Relaxed point defects in GeZnGa2N4 (Pmn21)

Each is one defect in a periodic cell, named by the atoms that it adds and removes. Nearby atoms may have rearranged, and its site needn't be the most stable one. Unless it was free, the lattice is the bulk crystal's, which may come from another functional.

One N vacancy (Ga32Ge16N63Zn16, net moment 1 μB), relaxed in r2SCAN:
127
Lattice="-6.3952 0 10.3708 0 0 20.7416 12.7904 10.9593 -10.3708" pbc="T T T"
Ga 7.993 7.297 -5.179
Zn 9.592 10.059 -5.193
N 8.088 7.308 -3.235
N 9.591 10.125 -3.147
Zn 6.395 6.385 -2.583
Ga 7.998 9.142 -2.594
N 7.897 9.13 -0.646
N 6.395 6.316 -0.542
Ga 1.587 1.836 -0.009
Zn 3.173 4.573 -0.003
Ga 4.796 7.297 -0.003
Ga 7.994 7.297 -0.003
Ge 6.395 10.018 -0.002
Zn 9.588 10.064 -0.006
N 1.668 1.859 1.946
N 4.685 7.299 1.946
N 8.106 7.299 1.946
N 6.395 9.938 1.864
N 3.129 4.631 2.049
N 9.588 10.131 2.04
Zn 0 0.89 2.592
Ga 1.477 3.689 2.641
Ge 3.181 6.411 2.591
Zn 6.395 6.378 2.582
Ga 4.79 9.136 2.59
Ga 8 9.136 2.59
N 3.193 6.492 4.453
N 4.892 9.13 4.536
N 7.898 9.13 4.536
N 0 0.83 4.638
N 1.507 3.645 4.599
N 6.395 6.317 4.623
Ga -1.594 1.807 5.205
Ga 1.594 1.807 5.205
Ge 0 4.528 5.23
Zn 3.202 4.582 5.184
Ga 4.798 7.297 5.176
Ga 7.993 7.297 5.176
Ge 6.395 10.012 5.187
Zn 9.593 10.059 5.178
N -1.695 1.824 7.15
N 1.695 1.824 7.15
N 0 4.471 7.087
N 4.693 7.312 7.121
N 8.097 7.312 7.121
N 6.395 9.944 7.051
N 3.197 4.648 7.223
N 9.595 10.125 7.223
Zn 6.395 6.38 7.739
Ge -3.204 0.942 7.783
Zn 0 0.896 7.783
Ga -1.61 3.662 7.79
Ga 1.61 3.662 7.79
Ge 3.199 6.421 7.779
Ga 4.79 9.141 7.775
Ga 8 9.141 7.775
N -3.205 1.014 9.647
N 3.2 6.493 9.643
N -1.509 3.656 9.738
N 1.509 3.656 9.738
N 4.888 9.139 9.725
N 7.902 9.139 9.725
N 0 0.839 9.825
N 6.395 6.345 9.759
Ga -1.6 1.819 10.369
Ga 1.6 1.819 10.369
Ge 0 4.537 10.377
Zn 3.222 4.573 10.368
Ga 4.811 7.299 10.35
Ga 7.98 7.299 10.35
Ge 6.395 10.02 10.369
Zn 9.597 10.064 10.365
N 0 4.462 12.242
N 6.395 9.949 12.233
N -1.705 1.829 12.316
N 1.705 1.829 12.316
N 4.729 7.285 12.312
N 8.062 7.285 12.312
N 3.266 4.631 12.419
N 9.597 10.131 12.41
Zn 0 0.906 12.953
Ge -3.216 0.959 12.963
Ga -1.63 3.661 12.955
Ga 1.63 3.661 12.955
Ge 3.214 6.411 12.962
Zn 6.395 6.37 12.991
Ga 4.794 9.143 12.958
Ga 7.996 9.143 12.958
N -3.204 1.012 14.826
N 3.202 6.492 14.824
N -1.507 3.651 14.899
N 1.507 3.651 14.899
N 4.894 9.126 14.905
N 7.897 9.126 14.905
N 0 0.833 14.995
N 6.395 6.301 15.016
Ga -1.597 1.817 15.546
Ga 1.597 1.817 15.546
Ge 0 4.536 15.536
Zn 3.193 4.582 15.555
Ga 4.797 7.297 15.562
Ge 6.395 10.017 15.553
N 0 4.467 17.395
N 6.395 9.945 17.417
N -1.695 1.824 17.49
N 1.695 1.824 17.49
N 4.702 7.308 17.506
N 3.198 4.648 17.594
Zn 0 0.901 18.14
Ga -1.598 3.661 18.128
Ga 1.598 3.661 18.128
Ge 3.196 6.421 18.15
Ga 4.793 9.142 18.148
Ge -3.192 0.942 18.154
N -3.19 1.014 20.018
N 3.195 6.493 20.014
N -1.505 3.649 20.06
N 1.505 3.649 20.06
N 4.893 9.13 20.095
N 0 0.834 20.185
Ga -1.587 1.836 20.733
Ge 0 4.558 20.767
N -1.668 1.859 22.687
Ge -3.18 0.959 23.334
Ga -1.477 3.689 23.383
N -3.191 1.012 25.197
N -1.507 3.645 25.341
